Relaxed structures: Hg0.3125Cd0.6875Se/ZnS0.4375Te0.5625 on InP(001)

Each layer is strained to the substrate's lattice, and an alloy is one quasirandom cell.

Bulk Hg0.3125Cd0.6875Se, strained in its (001) plane (11 Cd, 5 Hg and 16 Se atoms), relaxed in r2SCAN+rVV10:
32
Lattice="8.3226 0 0 0 8.3226 0 0 0 12.9764" pbc="T T T"
Hg 0.002 4.166 0.814
Cd 4.156 4.164 0.811
Hg 0.003 8.319 0.811
Hg 4.159 8.317 0.808
Se 2.094 4.162 2.447
Se 6.227 4.175 2.436
Se 6.243 8.31 2.449
Se 2.081 8.322 2.459
Cd 2.079 2.085 4.061
Hg 6.24 2.085 4.069
Cd 2.081 6.237 4.066
Cd 6.243 6.237 4.07
Se 0.015 2.082 5.695
Se 4.143 2.082 5.697
Se 0 6.242 5.679
Se 4.162 6.242 5.68
Cd 4.166 4.167 7.299
Cd 8.318 4.167 7.3
Cd 4.166 8.318 7.299
Cd 8.319 8.318 7.299
Se 2.081 4.18 8.903
Se 6.242 4.162 8.917
Se 2.082 8.306 8.905
Se 6.241 8.321 8.917
Hg 2.085 2.082 10.53
Cd 6.238 2.08 10.528
Cd 2.086 6.243 10.538
Cd 6.238 6.242 10.533
Se 0.001 6.243 12.137
Se 4.175 2.092 12.163
Se 8.312 2.08 12.151
Se 4.161 6.225 12.151

A superlattice of the two layers (15 Cd, 9 Hg, 9 S, 24 Se, 15 Te and 24 Zn atoms), relaxed in r2SCAN:
96
Lattice="8.3226 0 0 0 8.3226 0 0 0 36.2984" pbc="T T T"
Hg 0.07 4.068 0.712
Hg 8.313 0.062 0.872
Hg 4.2 0.022 0.963
Cd 4.114 4.135 0.966
Se 6.302 4.147 2.412
Se 2.06 0.021 2.533
Se 2.024 4.136 2.522
Se 6.287 0.023 2.56
Cd 2.074 2.076 4.146
Hg 6.244 2.146 4.144
Cd 2.053 6.243 4.099
Cd 6.291 6.191 4.065
Se 4.182 6.238 5.648
Se 4.148 2.093 5.744
Se 8.321 6.241 5.726
Se 0.013 2.089 5.764
Cd 0.005 4.176 7.342
Cd 4.173 4.201 7.305
Cd 0.002 8.315 7.336
Cd 4.176 8.293 7.291
Se 2.1 4.2 8.911
Se 6.239 4.169 8.921
Se 2.102 8.304 8.912
Se 6.236 8.318 8.921
Hg 2.087 2.095 10.512
Cd 6.25 2.081 10.51
Cd 6.241 6.245 10.526
Cd 2.091 6.249 10.551
Se 4.185 2.119 12.131
Se 8.316 2.104 12.132
Se 4.174 6.212 12.135
Se 8.32 6.228 12.121
Hg 0.014 0.001 13.729
Hg 4.153 0.012 13.704
Cd 4.198 4.163 13.778
Hg 8.269 4.172 13.799
Se 6.237 8.295 15.338
Se 2.099 4.176 15.351
Se 2.092 8.319 15.358
Se 6.216 4.176 15.456
Cd 2.085 2.092 16.922
Hg 6.243 2.003 17.007
Cd 2.114 6.24 16.957
Cd 6.222 6.297 17.032
Se 4.116 2.043 18.593
Se 0.045 2.059 18.576
Se 0.033 6.302 18.565
Se 4.137 6.281 18.647
Zn 8.309 4.189 19.802
Zn 4.175 4.137 19.874
Zn 0.14 0.013 19.965
Zn 4.016 0.029 20.021
S 2.047 0.038 21.349
Te 2.052 4.143 21.349
Te 6.266 0.023 21.406
Te 6.271 4.126 21.415
Zn 2.056 6.41 22.658
Zn 1.948 1.938 22.78
Zn 6.236 6.242 22.917
Zn 6.418 2.059 23.027
S 0.107 2.05 24.27
Te 4.093 2.055 24.296
Te 0.08 6.252 24.332
Te 4.059 6.262 24.329
Zn 0.163 0.177 25.695
Zn 0.19 3.963 25.668
Zn 3.953 4.139 25.844
Zn 3.961 0.015 25.89
Te 6.282 0.053 27.111
Te 6.287 4.106 27.114
S 2.001 0.046 27.157
S 2.01 4.094 27.153
Zn 1.931 6.23 28.307
Zn 2.049 2.065 28.439
Zn 6.443 6.259 28.559
Zn 6.243 2.059 28.723
S 4.059 2.039 29.755
S 0.079 2.057 29.776
S 0.104 6.27 29.785
Te 4.1 6.256 29.778
Zn 0.048 4.155 30.915
Zn 0.156 0.022 31.036
Zn 4.089 3.961 31.073
Zn 3.959 0.174 31.185
S 2.015 0.081 32.519
Te 6.268 0.056 32.468
Te 6.279 4.082 32.477
Te 2.016 4.123 32.586
Zn 2.095 6.449 33.814
Zn 6.193 6.235 33.913
Zn 1.889 1.924 34.027
Zn 6.444 2.055 34.138
S 0.036 2.011 35.446
Te 4.142 2.072 35.418
Te 4.115 6.247 35.443
Te 0.009 6.29 35.382
